Computed properties of Bi5GeS5 (C2/m)

Bi5GeS5 was modelled from Sc5SiS5 (C2/m; itself a constructed crystal) by replacing Sc by Bi, then replacing Si by Ge.

VASP relaxed the cell in r2SCAN, with PBE PAW potentials (S, Ge_d, Bi_d), a 500 eV cutoff, Gaussian smearing of 0.1 eV. A copy was also relaxed with PBEsol (GPAW) and the machine-learned potential PET-OMat-S.

Computing times, on virtual CPUs of a shared Intel Xeon server
Method | k-points | One run
r2SCAN (VASP) | 7×7×5 | not given
PBEsol (GPAW) | 7×7×5 | 4.1 min on 8 CPUs
TM (VASP) | 7×7×5 | not given
PET-OMat-S | n/a | under 1 s on 1 CPU
One run is the wall time to compute the 11-atom cell from scratch, at fixed geometry with those k-points, plus any analysis of its bands, orbitals and charges, which differs between methods.

A machine-learned potential finds that this structure, once disturbed, distorts and gains at least 6 meV per atom. The formation energy's elemental references include the S8 molecule. Optical values are for the mean permittivity over polarisations, from direct transitions, broadened by 0.1 eV or more, and lack excitons, local fields and phonons. They have a k-mesh of their own (10×10×8), which can leave them a few per cent off. Free electrons have Gaussian fillings of 0.2 eV here, and an assumed damping of 0.1 eV. In tests on known metals, the reflectance of orange or red light was typically 5 points off, but up to 30 in coloured ones such as copper and gold.

{"space_group": "C2/m (No. 12)", "abc_angstrom": [13.106, 5.839, 8.145], "angles": [90, 107.98, 90], "sites": [["Ge", "2b", 0, 0.5, 0], ["S", "2d", 0, 0.5, 0.5], ["S", "4i", 0.163, 0, 0.3226], ["S", "4i", 0.8225, 0, 0.1516], ["Bi", "2a", 0, 0, 0], ["Bi", "4i", 0.6548, 0, 0.3311], ["Bi", "4i", 0.3353, 0, 0.1698]]}

Formation energy (eV/atom): r2SCAN gives −0.157, PBEsol gives −0.190, PET-OMat-S gives −0.128
Volume per atom (Å³): r2SCAN gives 26.95, PBEsol gives 26.19, PET-OMat-S gives 27.50
Reflectance at 589 nm (%): r2SCAN gives 58.2, PBEsol gives 62.5
Refractive index at 589 nm: r2SCAN gives 3.76, PBEsol gives 3.99

It has no band gap in r2SCAN, and the states at the Fermi level are mainly Bi p.

At 0 K, PET-OMat-S finds it unstable, with imaginary vibration at the zone centre (down to 74i cm⁻¹).